Relaxed point defects in Ge2Mg2AlP5 (P21)

Each is one defect in a periodic cell, named by the atoms that it adds and removes. Nearby atoms may have rearranged, and its site needn't be the most stable one. Unless it was free, the lattice is the bulk crystal's, which may come from another functional.

One interstitial Al atom (Al9Ge16Mg16P40, charge +3), relaxed in r2SCAN:
81
Lattice="0.8936 6.4517 -7.9639 0.8936 -6.4517 -7.9639 -16.9477 0 -0.0624" pbc="T T T"
Mg -1.073 -0.022 -15.269
Mg -11 -0.155 -14.47
P -8.743 -0.948 -14.209
Mg -4.666 -0.062 -13.698
P -2.302 -0.912 -13.268
P -12.668 -0.765 -12.669
Mg -15.118 -0.154 -12.725
P -8.181 2.347 -12.216
Al -8.222 -0.027 -12.071
Al -5.956 -3.272 -11.875
Al -5.983 3.185 -11.885
P -6.069 -0.89 -11.751
P -1.665 2.317 -11.383
Ge -1.765 -0.006 -11.221
Mg 0.674 3.04 -11.076
Mg 0.701 -3.254 -11.001
P 0.419 -0.764 -10.777
P -11.878 -4.025 -10.715
P -11.905 2.422 -10.661
Ge -11.841 0.09 -10.638
Mg -9.514 -3.219 -10.307
P -9.664 -0.68 -10.268
Mg -9.527 3.218 -10.257
P -5.333 -4.15 -9.754
Ge -5.259 -0.038 -9.764
P -5.343 2.303 -9.764
P -3.065 -0.729 -9.456
Mg -3 -3.261 -9.44
Mg -2.995 3.176 -9.426
Ge -15.439 0.039 -8.951
P -13.202 -0.627 -8.87
P -15.49 2.373 -8.852
P -15.46 -4.225 -8.75
Mg -13.126 -3.103 -8.776
Mg -13.17 3.298 -8.667
P -8.704 -4.102 -8.058
Al -8.7 -0.052 -8.147
P -6.497 -0.888 -7.99
P -8.68 2.336 -8.02
P -6.407 5.567 -8
Al -6.482 -3.266 -7.87
Al -6.457 3.181 -7.861
Mg -1.977 0.04 -7.31
P -2.009 -3.954 -7.179
P -1.925 2.573 -7.167
P 0.483 5.631 -7.158
P 0.374 -0.856 -7.088
Ge 0.154 -3.169 -7.04
Ge 0.296 3.247 -6.993
Al -14.374 -5.452 -6.895
Mg -12.2 0.031 -6.588
P -12.243 -3.956 -6.52
P -12.092 2.574 -6.523
Ge -9.89 -3.293 -6.251
P -9.89 -0.942 -6.268
Ge -9.858 3.166 -6.213
P -5.538 -3.968 -5.783
Mg -5.628 -0.029 -5.756
P -5.478 2.509 -5.767
Ge -3.357 -3.238 -5.399
P -3.284 -0.903 -5.374
Ge -3.278 3.209 -5.365
P -15.591 -4.051 -5.227
P -15.667 2.593 -5.054
Mg -15.836 0.084 -4.963
Ge -13.459 3.295 -4.798
Ge -13.45 -3.121 -4.694
P -13.54 -0.809 -4.589
P -9.025 2.32 -4.246
Al -9.168 -0.063 -4.147
P -6.992 -0.894 -3.81
P -2.5 2.292 -3.378
Ge -2.646 -0.038 -3.342
P -0.441 -0.854 -3.15
Ge -12.696 0.091 -2.624
P -10.529 -0.693 -2.258
Ge -6.111 -0.038 -1.839
P -3.908 -0.748 -1.541
Ge -16.459 -0.129 -1.274
P -14.171 -0.573 -0.834
Al -9.484 -0.026 -0.209

One interstitial Al atom (Al9Ge16Mg16P40, charge +2, atomic moments summing to 0.5 μB), loosely relaxed in r2SCAN:
81
Lattice="0.8936 6.4517 -7.9639 0.8936 -6.4517 -7.9639 -16.9477 0 -0.0624" pbc="T T T"
Mg -1.068 -0.011 -15.278
Mg -10.992 -0.145 -14.505
P -8.73 -0.957 -14.193
Mg -4.671 -0.056 -13.698
P -2.308 -0.904 -13.278
P -12.625 -0.781 -12.677
Mg -15.084 -0.164 -12.749
P -8.181 2.355 -12.214
Al -8.229 -0.02 -12.064
Al -5.964 -3.261 -11.867
Al -5.988 3.186 -11.88
P -6.071 -0.877 -11.747
P -1.672 2.321 -11.38
Ge -1.752 -0.005 -11.229
Mg 0.667 3.067 -11.075
Mg 0.685 -3.257 -11
P 0.433 -0.757 -10.794
P -11.889 -4.056 -10.717
P -11.908 2.4 -10.662
Ge -11.847 0.066 -10.633
Mg -9.536 -3.227 -10.295
P -9.66 -0.686 -10.257
Mg -9.54 3.215 -10.259
Ge -5.245 -0.034 -9.762
P -5.337 2.31 -9.757
P -5.331 -4.141 -9.747
P -3.052 -0.73 -9.459
Mg -2.99 -3.264 -9.435
Mg -2.991 3.185 -9.421
Ge -15.436 0.036 -8.954
P -13.205 -0.656 -8.862
P -15.491 2.372 -8.855
P -15.498 -4.204 -8.783
Mg -13.149 -3.144 -8.773
Mg -13.164 3.306 -8.672
Al -8.69 -0.043 -8.147
P -8.712 -4.098 -8.044
P -6.487 -0.883 -7.99
P -8.682 2.342 -8.02
P -6.412 5.578 -8.002
Al -6.492 -3.265 -7.865
Al -6.466 3.191 -7.864
Mg -1.975 0.03 -7.302
P -1.999 -3.943 -7.174
P -1.935 2.56 -7.168
P 0.456 5.627 -7.172
P 0.375 -0.849 -7.087
Ge 0.176 -3.167 -7.016
Ge 0.29 3.255 -6.998
Al -14.395 -5.439 -6.9
Mg -12.194 0.02 -6.594
P -12.213 -3.999 -6.535
P -12.097 2.561 -6.521
P -9.869 -0.916 -6.264
Ge -9.917 -3.268 -6.243
Ge -9.864 3.166 -6.206
P -5.538 -3.962 -5.779
Mg -5.637 -0.02 -5.752
P -5.495 2.519 -5.768
Ge -3.352 -3.234 -5.4
P -3.299 -0.897 -5.372
Ge -3.289 3.215 -5.377
P -15.628 -4.036 -5.181
P -15.673 2.592 -5.056
Mg -15.819 0.078 -4.963
Ge -13.459 3.289 -4.787
Ge -13.451 -3.162 -4.714
P -13.529 -0.843 -4.616
P -9.029 2.326 -4.231
Al -9.169 -0.054 -4.138
P -6.994 -0.89 -3.807
P -2.515 2.299 -3.394
Ge -2.633 -0.032 -3.346
P -0.434 -0.843 -3.151
Ge -12.71 0.057 -2.638
P -10.529 -0.695 -2.258
Ge -6.11 -0.032 -1.84
P -3.908 -0.738 -1.546
Ge -16.418 -0.123 -1.272
P -14.107 -0.579 -0.815
Al -9.499 -0.024 -0.202

One interstitial Ge atom (Al8Ge17Mg16P40, charge +2), relaxed in r2SCAN:
81
Lattice="0.8936 6.4517 -7.9639 0.8936 -6.4517 -7.9639 -16.9477 0 -0.0624" pbc="T T T"
Mg -1.096 -0.007 -15.276
Mg -11.041 -0.153 -14.532
P -8.764 -0.946 -14.199
Mg -4.677 -0.051 -13.696
P -2.319 -0.906 -13.271
Mg -15.057 -0.126 -12.774
P -12.606 -0.821 -12.638
P -8.175 2.355 -12.204
Al -8.235 -0.024 -12.071
Al -5.967 -3.258 -11.865
Al -5.984 3.19 -11.874
P -6.073 -0.876 -11.748
P -1.685 2.321 -11.374
Ge -1.738 -0.005 -11.23
Mg 0.673 -3.247 -11.032
Mg 0.631 3.109 -11.036
P 0.453 -0.75 -10.825
P -11.885 -4.071 -10.719
P -11.908 2.382 -10.67
Ge -11.832 0.047 -10.62
Mg -9.537 -3.228 -10.29
Mg -9.545 3.211 -10.256
P -9.643 -0.689 -10.246
Ge -5.243 -0.032 -9.765
P -5.341 2.311 -9.752
P -5.33 -4.14 -9.747
P -3.049 -0.726 -9.466
Mg -2.995 -3.257 -9.428
Mg -2.998 3.185 -9.414
Ge -15.437 0.025 -8.969
P -13.203 -0.66 -8.86
P -15.501 2.36 -8.852
P -15.515 -4.19 -8.808
Mg -13.141 -3.153 -8.772
Mg -13.171 3.271 -8.684
Al -8.672 -0.035 -8.142
P -8.707 -4.095 -8.04
P -6.473 -0.881 -7.984
P -8.685 2.348 -8.016
P -6.415 5.58 -8.001
Al -6.487 -3.262 -7.866
Al -6.471 3.194 -7.861
Mg -1.978 0.022 -7.306
P -2.005 -3.941 -7.169
P -1.946 2.548 -7.165
P 0.404 5.597 -7.183
P 0.372 -0.856 -7.103
Ge 0.171 -3.171 -7.011
Ge 0.281 3.231 -6.993
Ge -14.383 -5.412 -6.874
Mg -12.174 0.018 -6.612
P -12.161 -3.97 -6.526
P -12.098 2.557 -6.523
P -9.848 -0.907 -6.261
Ge -9.886 -3.252 -6.23
Ge -9.87 3.174 -6.204
P -5.54 -3.957 -5.777
P -5.501 2.521 -5.766
Mg -5.622 -0.019 -5.746
Ge -3.355 -3.233 -5.393
P -3.285 -0.897 -5.363
Ge -3.297 3.214 -5.377
P -15.672 -3.963 -5.128
P -15.67 2.569 -5.058
Mg -15.807 0.055 -4.976
Ge -13.458 3.269 -4.781
Ge -13.448 -3.164 -4.717
P -13.506 -0.845 -4.647
P -9.032 2.331 -4.23
Al -9.16 -0.048 -4.134
P -6.988 -0.886 -3.806
P -2.527 2.309 -3.39
Ge -2.63 -0.022 -3.337
P -0.424 -0.81 -3.134
Ge -12.698 0.045 -2.672
P -10.521 -0.699 -2.261
Ge -6.111 -0.031 -1.839
P -3.911 -0.738 -1.545
Ge -16.411 -0.13 -1.249
P -14.098 -0.627 -0.89
Al -9.505 -0.024 -0.194

One interstitial Ge atom (Al8Ge17Mg16P40, charge +1, atomic moments summing to 0.5 μB), loosely relaxed in r2SCAN:
81
Lattice="0.8936 6.4517 -7.9639 0.8936 -6.4517 -7.9639 -16.9477 0 -0.0624" pbc="T T T"
Mg -1.053 -0.009 -15.277
Mg -11.076 -0.12 -14.537
P -8.791 -0.933 -14.201
Mg -4.673 -0.039 -13.694
P -2.318 -0.905 -13.288
Mg -15.05 -0.144 -12.796
P -12.604 -0.831 -12.631
P -8.155 2.367 -12.189
Al -8.243 -0.006 -12.075
Al -5.968 -3.24 -11.856
Al -5.979 3.195 -11.861
P -6.077 -0.858 -11.749
P -1.696 2.314 -11.377
Ge -1.734 -0.012 -11.242
Mg 0.632 3.067 -11.051
Mg 0.688 -3.259 -11.039
P 0.456 -0.761 -10.835
P -11.896 -4.081 -10.71
P -11.902 2.374 -10.658
Ge -11.834 0.037 -10.611
Mg -9.554 -3.225 -10.265
Mg -9.546 3.224 -10.263
P -9.638 -0.682 -10.24
Ge -5.231 -0.023 -9.767
P -5.32 -4.128 -9.742
P -5.32 2.323 -9.739
P -3.042 -0.74 -9.477
Mg -2.976 -3.271 -9.426
Mg -2.984 3.198 -9.407
Ge -15.424 0.01 -8.975
P -15.501 2.335 -8.864
P -15.551 -4.225 -8.819
Mg -13.162 -3.193 -8.753
P -13.192 -0.694 -8.847
Mg -13.174 3.265 -8.679
Al -8.664 -0.006 -8.146
P -8.714 -4.075 -8.014
P -6.471 -0.871 -7.994
P -8.678 2.372 -8.023
P -6.418 5.599 -7.997
Al -6.498 -3.257 -7.867
Al -6.467 3.212 -7.861
Mg -1.987 0.005 -7.305
P -1.99 -3.941 -7.164
P -1.976 2.515 -7.168
P 0.429 5.574 -7.167
P 0.371 -0.836 -7.102
Ge 0.19 -3.155 -7.008
Ge 0.257 3.216 -7.021
Ge -14.437 -5.372 -6.887
Mg -12.159 0.009 -6.604
P -12.146 -4.004 -6.537
P -12.095 2.547 -6.517
P -9.816 -0.852 -6.254
Ge -9.912 -3.207 -6.201
Ge -9.871 3.184 -6.203
P -5.542 -3.947 -5.776
Mg -5.64 -0.01 -5.751
P -5.512 2.531 -5.761
Ge -3.352 -3.235 -5.402
P -3.312 -0.898 -5.369
Ge -3.301 3.21 -5.384
P -15.659 -3.967 -5.124
P -15.676 2.553 -5.081
Mg -15.792 0.042 -4.971
Ge -13.465 3.26 -4.776
Ge -13.428 -3.184 -4.725
P -13.489 -0.859 -4.642
P -9.034 2.359 -4.213
Al -9.154 -0.015 -4.124
P -6.987 -0.876 -3.799
Ge -2.618 -0.034 -3.352
P -2.52 2.3 -3.401
P -0.436 -0.868 -3.176
Ge -12.709 0.034 -2.66
P -10.519 -0.684 -2.258
Ge -6.104 -0.021 -1.834
P -3.901 -0.724 -1.544
Ge -16.431 -0.156 -1.275
P -14.104 -0.642 -0.886
Al -9.515 0 -0.187

P in place of one Mg atom (Al8Ge16Mg15P41, charge +3), relaxed in r2SCAN:
80
Lattice="0.8936 6.4517 -7.9639 0.8936 -6.4517 -7.9639 -16.9477 0 -0.0624" pbc="T T T"
Mg -1.064 0.023 -15.298
Mg -11.278 -0.023 -14.491
P -8.928 -0.892 -14.227
Mg -4.685 -0.036 -13.706
P -2.298 -0.863 -13.288
P -14.821 2.423 -12.969
Mg -15.028 -0.1 -12.867
P -12.699 -0.971 -12.621
P -8.162 2.358 -12.193
Al -8.26 -0.019 -12.107
Al -5.975 -3.236 -11.863
Al -5.985 3.201 -11.87
P -6.087 -0.86 -11.764
P -1.652 2.344 -11.357
Ge -1.71 0.008 -11.224
Mg 0.629 -3.296 -10.968
Mg 0.657 3.194 -11.042
P 0.475 -0.779 -10.765
P -11.941 2.33 -10.685
P -11.891 -4.086 -10.642
Ge -11.872 -0.033 -10.648
Mg -9.52 -3.214 -10.261
P -9.66 -0.681 -10.253
Mg -9.574 3.174 -10.274
Ge -5.252 -0.017 -9.774
P -5.33 -4.12 -9.745
P -5.341 2.327 -9.748
P -3.04 -0.73 -9.485
Mg -2.993 -3.26 -9.421
Mg -3.011 3.217 -9.44
Ge -15.362 0.043 -8.94
P -15.497 2.352 -8.863
P -15.532 -4.103 -8.803
P -13.187 -0.725 -8.833
P -13.133 5.743 -8.812
Mg -13.184 -3.236 -8.665
Mg -13.149 3.218 -8.672
Al -8.698 -0.014 -8.14
P -8.729 -4.092 -8.014
P -6.487 -0.87 -7.991
P -8.717 2.372 -8.014
P -6.434 5.599 -8.02
Al -6.504 -3.259 -7.862
Al -6.498 3.214 -7.878
Mg -2.022 -0.003 -7.291
P -1.948 -3.885 -7.156
P -2.013 2.504 -7.188
P 0.368 5.477 -7.179
Ge 0.204 3.13 -7.054
Ge 0.266 -3.286 -6.883
P 0.434 -0.815 -6.876
Mg -12.168 -0.015 -6.642
P -12.153 -3.913 -6.471
P -12.095 2.486 -6.509
Ge -9.918 -3.25 -6.194
P -9.862 -0.904 -6.244
Ge -9.892 3.217 -6.198
P -5.532 -3.944 -5.774
Mg -5.631 0.007 -5.757
P -5.528 2.549 -5.782
Ge -3.345 -3.25 -5.381
P -3.287 -0.91 -5.358
Ge -3.335 3.256 -5.411
P -15.687 2.288 -5.039
P -15.776 -0.004 -4.929
Ge -13.55 -3.275 -4.741
P -13.681 -0.796 -4.658
Ge -13.398 3.151 -4.735
P -9.044 2.364 -4.228
Al -9.157 -0.014 -4.148
P -6.986 -0.869 -3.818
Ge -2.585 0.05 -3.412
P -2.562 2.361 -3.435
P -0.19 -0.657 -3.129
Ge -12.736 0.058 -2.606
P -10.556 -0.727 -2.327
Ge -6.1 -0.006 -1.862
P -3.842 -0.702 -1.577
Ge -16.207 0.021 -0.976
Al -9.565 -0.023 -0.199

P in place of one Mg atom (Al8Ge16Mg15P41, charge +1), loosely relaxed in r2SCAN:
80
Lattice="0.8936 6.4517 -7.9639 0.8936 -6.4517 -7.9639 -16.9477 0 -0.0624" pbc="T T T"
Mg -1.039 -0.007 -15.212
Mg -11.335 -0.056 -14.615
P -8.973 -0.871 -14.215
Mg -4.707 -0.017 -13.693
P -2.362 -0.877 -13.249
Mg -15.012 0.009 -12.791
P -12.689 -0.934 -12.669
P -8.16 2.37 -12.209
Al -8.244 -0.011 -12.108
Al -5.984 -3.246 -11.861
Al -5.986 3.219 -11.862
P -6.074 -0.864 -11.744
P -1.61 2.309 -11.328
Ge -1.654 -0.045 -11.205
Mg 0.658 -3.638 -11.002
Mg 0.598 3.472 -11
P 0.501 -0.944 -10.867
P -11.91 -4.088 -10.708
Ge -11.827 -0.015 -10.712
P -11.913 2.347 -10.746
Mg -9.555 -3.227 -10.285
P -9.626 -0.685 -10.266
Mg -9.577 3.21 -10.293
Ge -5.208 -0.007 -9.759
P -5.354 -4.119 -9.728
P -5.33 2.341 -9.742
Mg -3.014 -3.224 -9.357
P -3 -0.699 -9.417
Mg -2.975 3.178 -9.391
Ge -15.364 0.002 -9.1
P -13.154 -0.701 -8.925
P -15.548 2.33 -8.944
Mg -13.204 3.214 -8.762
P -15.515 -4.131 -8.719
Mg -13.188 -3.218 -8.722
Al -8.644 -0.012 -8.162
P -8.725 -4.076 -8.029
P -6.441 -0.849 -7.97
P -8.718 2.376 -8.04
P -6.538 5.599 -7.967
Al -6.504 3.211 -7.867
Al -6.503 -3.239 -7.849
Mg -1.929 -0.04 -7.168
P -1.927 -3.884 -7.125
P 0.58 -0.795 -7.056
P -1.991 2.469 -7.129
Ge 0.25 3.085 -7.028
P 0.381 5.427 -6.964
Ge 0.296 -3.204 -6.892
Mg -12.039 0.041 -6.791
P -12.102 2.535 -6.578
P -12.14 -3.947 -6.544
P -9.785 -0.904 -6.276
Ge -9.93 -3.248 -6.22
Ge -9.909 3.236 -6.233
P -5.525 -3.926 -5.758
P -5.536 2.53 -5.776
Mg -5.568 -0.024 -5.704
Ge -3.339 3.236 -5.366
Ge -3.316 -3.253 -5.335
P -3.236 -0.915 -5.221
P -15.546 -0.119 -5.163
P -15.611 2.181 -5.131
P -15.733 -3.879 -4.948
P -13.409 -0.799 -4.859
Ge -13.507 -3.22 -4.81
Ge -13.438 3.169 -4.8
P -9.062 2.375 -4.254
Al -9.183 -0.009 -4.149
P -7.011 -0.849 -3.776
P -2.651 2.346 -3.362
Ge -2.694 0.015 -3.158
P -0.45 -0.474 -2.85
Ge -12.812 0.041 -2.692
P -10.606 -0.694 -2.321
Ge -6.183 -0.016 -1.773
P -4.01 -0.73 -1.416
P -14.154 -0.719 -0.945
Ge -16.41 -0.029 -0.879
Al -9.631 -0.011 -0.194

P in place of one Mg atom (Al8Ge16Mg15P41, charge +2, atomic moments summing to 0.5 μB), loosely relaxed in r2SCAN:
80
Lattice="0.8936 6.4517 -7.9639 0.8936 -6.4517 -7.9639 -16.9477 0 -0.0624" pbc="T T T"
Mg -1.059 0.006 -15.247
Mg -11.296 -0.022 -14.55
P -8.943 -0.877 -14.223
Mg -4.696 -0.028 -13.7
P -2.335 -0.887 -13.266
Mg -15.006 -0.046 -12.841
P -12.681 -0.943 -12.646
P -8.16 2.367 -12.204
Al -8.25 -0.013 -12.108
Al -5.976 -3.242 -11.864
Al -5.983 3.208 -11.867
P -6.08 -0.863 -11.753
P -1.658 2.312 -11.344
Ge -1.696 -0.025 -11.217
Mg 0.664 -3.37 -10.993
Mg 0.622 3.241 -11.013
P 0.492 -0.823 -10.833
P -11.904 -4.082 -10.677
Ge -11.844 -0.015 -10.68
P -11.928 2.349 -10.715
Mg -9.54 -3.217 -10.276
P -9.64 -0.679 -10.26
Mg -9.573 3.198 -10.286
Ge -5.235 -0.017 -9.762
P -5.336 -4.122 -9.74
P -5.338 2.33 -9.744
P -3.027 -0.73 -9.454
Mg -2.992 -3.259 -9.396
Mg -2.998 3.198 -9.411
Ge -15.359 0.022 -9.022
P -13.167 -0.712 -8.886
P -15.505 2.335 -8.883
P -15.527 -4.115 -8.783
P -13.193 5.749 -8.848
Mg -13.186 -3.226 -8.693
Mg -13.167 3.228 -8.714
Al -8.676 -0.009 -8.148
P -8.728 -4.081 -8.024
P -6.469 -0.861 -7.975
P -8.714 2.378 -8.027
P -6.482 5.599 -7.997
Al -6.501 -3.251 -7.86
Al -6.497 3.211 -7.869
Mg -1.97 -0.033 -7.245
P -1.998 2.477 -7.164
P -1.934 -3.89 -7.14
P 0.367 5.459 -7.065
P 0.509 -0.807 -6.996
Ge 0.225 3.116 -7.04
Ge 0.284 -3.242 -6.904
Mg -12.128 0.011 -6.705
P -12.153 -3.914 -6.499
P -12.095 2.513 -6.543
P -9.838 -0.897 -6.26
Ge -9.926 -3.243 -6.208
Ge -9.897 3.23 -6.218
P -5.527 -3.935 -5.77
P -5.524 2.531 -5.776
Mg -5.589 -0.016 -5.728
Ge -3.329 -3.249 -5.363
Ge -3.326 3.227 -5.385
P -3.244 -0.912 -5.289
P -15.649 2.266 -5.09
P -15.726 -3.962 -4.996
P -15.716 -0.035 -5.048
Ge -13.543 -3.232 -4.769
P -13.588 -0.784 -4.752
Ge -13.414 3.172 -4.771
Al -9.169 -0.009 -4.15
P -9.051 2.372 -4.242
P -6.998 -0.862 -3.8
P -2.566 2.342 -3.396
Ge -2.609 0.019 -3.278
P -0.363 -0.686 -2.888
Ge -12.786 0.055 -2.65
P -10.588 -0.705 -2.329
Ge -6.134 -0.015 -1.822
P -3.919 -0.716 -1.497
Ge -16.308 -0.005 -0.923
Al -9.595 -0.016 -0.202

Mg in place of one P atom (Al8Ge16Mg17P39, charge +1), loosely relaxed in r2SCAN:
80
Lattice="0.8936 6.4517 -7.9639 0.8936 -6.4517 -7.9639 -16.9477 0 -0.0624" pbc="T T T"
Mg -1.097 0.015 -15.223
P 1.254 -0.729 -14.984
Mg -11.289 -0.073 -14.475
P -8.928 -0.922 -14.168
Mg -4.685 -0.109 -13.65
P -2.337 -0.933 -13.259
Mg -14.931 0.003 -12.786
P -12.61 -0.913 -12.519
P -8.216 2.335 -12.118
Al -8.28 -0.057 -12.039
Al -5.96 -3.285 -11.839
Al -6.036 3.182 -11.796
P -6.099 -0.902 -11.719
P -1.539 2.313 -11.312
Mg 0.739 -3.312 -11.194
Ge -1.607 -0.07 -11.246
P 0.537 -0.848 -10.876
P -11.945 -4.162 -10.597
P -12.067 2.307 -10.573
Ge -11.848 -0.042 -10.525
Mg -9.59 -3.279 -10.227
P -9.629 -0.726 -10.172
Mg -9.672 3.162 -10.187
Mg 0.712 2.893 -10.064
Ge -5.213 -0.052 -9.754
P -5.304 -4.149 -9.706
P -5.317 2.296 -9.712
P -2.994 -0.709 -9.474
Mg -2.955 -3.24 -9.408
Mg -2.969 3.13 -9.356
Ge -15.42 0.213 -9.074
P -15.466 -4.14 -8.965
P -13.226 -0.691 -8.776
P -13.196 5.636 -8.749
Mg -13.164 -3.189 -8.616
Mg -13.309 3.103 -8.524
Al -8.647 -0.06 -8.082
P -8.724 -4.115 -7.958
P -8.698 2.332 -7.972
P -6.416 -0.893 -7.935
P -6.447 5.557 -7.949
Al -6.502 -3.278 -7.843
Al -6.478 3.166 -7.827
Mg -1.857 -0.003 -7.315
Ge 0.449 3.403 -7.259
P -1.801 2.521 -7.181
P -1.973 -3.916 -7.134
Ge 0.371 -3.282 -7.102
P 0.483 -0.921 -7.111
Mg -12.173 -0.067 -6.544
P -12.169 -3.979 -6.421
P -12.116 2.461 -6.41
P -9.822 -0.929 -6.205
Ge -9.91 3.181 -6.172
Ge -9.948 -3.275 -6.148
P -5.587 -3.997 -5.713
Mg -5.514 -0.047 -5.705
P -5.459 2.491 -5.747
Ge -3.22 3.17 -5.407
Ge -3.403 -3.32 -5.349
P -3.106 -0.959 -5.25
P -15.633 2.526 -5.263
P -15.758 -3.903 -4.99
Mg -15.746 0.049 -4.914
Mg -0.851 -2.307 -4.806
Ge -13.523 -3.216 -4.667
Ge -13.479 3.2 -4.676
P -13.477 -0.893 -4.556
P -9.044 2.334 -4.185
Al -9.158 -0.052 -4.088
P -6.957 -0.884 -3.783
P -2.498 2.29 -3.372
Ge -2.553 -0.037 -3.155
P -0.324 -0.844 -2.813
Ge -12.724 -0.053 -2.555
P -10.51 -0.74 -2.208
Ge -6.127 -0.047 -1.782
P -3.937 -0.772 -1.456
Ge -16.259 0.015 -0.898
Al -9.554 -0.052 -0.12

Mg in place of one P atom (Al8Ge16Mg17P39, charge +3), relaxed in r2SCAN:
80
Lattice="0.8936 6.4517 -7.9639 0.8936 -6.4517 -7.9639 -16.9477 0 -0.0624" pbc="T T T"
Mg -11.238 -0.05 -14.48
P -8.886 -0.912 -14.135
Mg -4.755 0.063 -13.654
P -2.445 -0.939 -13.103
Mg -14.831 -0.02 -12.851
P -12.548 -0.925 -12.531
P -8.16 2.34 -12.129
Al -8.267 -0.037 -12.012
Al -6.196 -3.303 -11.816
Al -5.996 3.21 -11.802
P -6.039 -0.879 -11.655
P -1.683 2.378 -11.572
Mg -3.724 -2.336 -11.179
Ge -1.578 0.082 -11.168
Mg 0.657 -3.195 -11.105
Mg 0.616 3.216 -11.084
P 0.592 -0.701 -10.898
P -11.974 -4.16 -10.618
P -11.915 2.293 -10.599
Ge -11.806 -0.041 -10.541
Mg -9.66 -3.246 -10.175
Mg -9.576 3.171 -10.198
P -9.601 -0.719 -10.144
P -5.31 -4.06 -9.681
P -5.272 2.37 -9.671
Ge -5.19 0.024 -9.642
Mg -2.935 3.315 -9.57
P -2.949 -0.773 -9.393
Ge -15.367 0.005 -8.983
P -15.621 -4.173 -8.926
P -15.558 2.329 -8.913
P -13.167 -0.733 -8.77
P -13.166 5.724 -8.762
Mg -2.897 -3.925 -8.702
Mg -13.203 3.203 -8.653
Mg -13.192 -3.244 -8.636
Al -8.653 -0.017 -8.059
P -8.73 -4.104 -7.986
P -6.437 -0.832 -7.894
P -8.692 2.363 -7.944
P -6.432 5.611 -7.921
Al -6.556 -3.217 -7.791
Al -6.491 3.222 -7.807
Mg -1.919 0.023 -7.202
P -1.888 2.603 -7.232
Mg -1.964 5.503 -7.212
P 0.463 -0.89 -7.08
Ge -16.148 -3.129 -7.033
Ge 0.415 3.199 -6.964
P 0.477 5.54 -7.038
P -12.113 -3.973 -6.455
Mg -12.134 -0.048 -6.533
P -12.141 2.483 -6.473
Ge -9.908 -3.272 -6.162
P -9.795 -0.93 -6.189
Ge -9.951 3.205 -6.183
Ge -3.284 -3.338 -5.764
P -5.583 -3.881 -5.733
P -5.546 2.521 -5.685
Mg -5.549 -0.05 -5.65
Ge -3.271 3.116 -5.417
P -3.212 -0.946 -5.312
P -15.603 -3.961 -5.005
P -15.65 2.457 -5.037
Mg -15.748 -0.056 -4.863
Ge -13.375 -3.229 -4.661
Ge -13.452 3.202 -4.694
P -13.438 -0.914 -4.57
P -9.197 2.313 -4.17
Al -9.192 -0.078 -4.059
P -6.984 -0.851 -3.734
Ge -2.53 -0.023 -3.303
P -2.585 2.342 -3.327
P -0.341 -0.72 -2.914
Ge -12.713 -0.037 -2.574
P -10.519 -0.74 -2.184
Ge -6.157 0.015 -1.77
P -3.887 -0.484 -1.447
Ge -16.278 -0.064 -0.987
Al -9.556 -0.032 -0.111

Mg in place of one P atom (Al8Ge16Mg17P39, charge +5), relaxed in r2SCAN:
80
Lattice="0.8936 6.4517 -7.9639 0.8936 -6.4517 -7.9639 -16.9477 0 -0.0624" pbc="T T T"
P 1.308 -0.755 -14.982
Mg -11.166 -0.012 -14.593
P -8.868 -0.926 -14.21
Mg -4.757 -0.034 -13.704
P -2.357 -0.796 -13.254
Mg -0.103 0.876 -13.286
Mg -14.507 -0.111 -12.855
P -12.307 -0.958 -12.579
P -8.259 2.325 -12.19
Al -8.304 -0.055 -12.074
Al -6.067 -3.236 -11.853
Al -6.143 3.228 -11.786
P -6.103 -0.861 -11.747
P -1.587 2.293 -11.59
Mg 0.712 -3.071 -11.141
Ge -1.785 -0.064 -11.126
P 0.525 -0.547 -10.983
Mg 0.693 3.372 -11.041
P -11.966 -4.169 -10.667
P -11.962 2.297 -10.634
Ge -11.773 -0.029 -10.545
Mg -9.62 -3.267 -10.26
P -9.596 -0.727 -10.163
Mg -9.605 3.205 -10.23
Mg -3.165 -3.214 -9.776
Ge -5.308 -0.01 -9.768
P -5.307 2.33 -9.75
P -5.414 -4.14 -9.738
Mg -2.979 3.199 -9.572
P -3.094 -0.739 -9.379
P -15.613 -4.077 -8.973
Ge -15.391 0.127 -9.016
P -15.558 2.452 -8.894
P -13.223 -0.694 -8.84
P -13.208 5.749 -8.794
Mg -13.173 -3.197 -8.706
Mg -13.177 3.237 -8.643
Al -8.675 -0.018 -8.09
P -8.77 -4.105 -8.013
P -8.703 2.354 -8.011
P -6.445 5.593 -7.992
Al -6.611 -3.192 -7.916
P -6.456 -0.837 -7.945
Al -6.509 3.217 -7.88
Mg -2.008 5.332 -7.488
Mg -1.97 0.095 -7.3
P -1.936 2.673 -7.219
P 0.404 -0.801 -7.14
Ge 0.767 -3.04 -7.043
Ge 0.359 3.284 -6.946
Mg -12.181 -0.068 -6.582
P -12.166 -3.952 -6.516
P -12.101 2.457 -6.516
Ge -9.955 -3.24 -6.213
P -9.846 -0.913 -6.239
Ge -9.914 3.197 -6.22
P -5.727 -3.936 -5.788
P -5.558 2.587 -5.76
Mg -5.674 0.06 -5.716
Ge -3.371 3.254 -5.416
P -3.283 -0.842 -5.333
P -15.73 -3.96 -5.085
Ge -3.817 -3.031 -5.095
P -15.624 2.569 -5.054
Mg -15.775 0.057 -4.914
Ge -13.373 -3.232 -4.691
Ge -13.38 3.185 -4.749
P -13.508 -0.927 -4.612
P -9.106 2.348 -4.232
Al -9.24 -0.026 -4.123
P -7.053 -0.857 -3.816
P -2.466 2.396 -3.482
Ge -2.543 0.059 -3.301
P -0.354 -0.615 -2.934
Ge -12.749 -0.043 -2.618
P -10.552 -0.722 -2.242
Ge -6.207 -0.023 -1.848
P -3.972 -0.685 -1.657
Ge -16.288 0.04 -1.001
Al -9.563 -0.033 -0.171
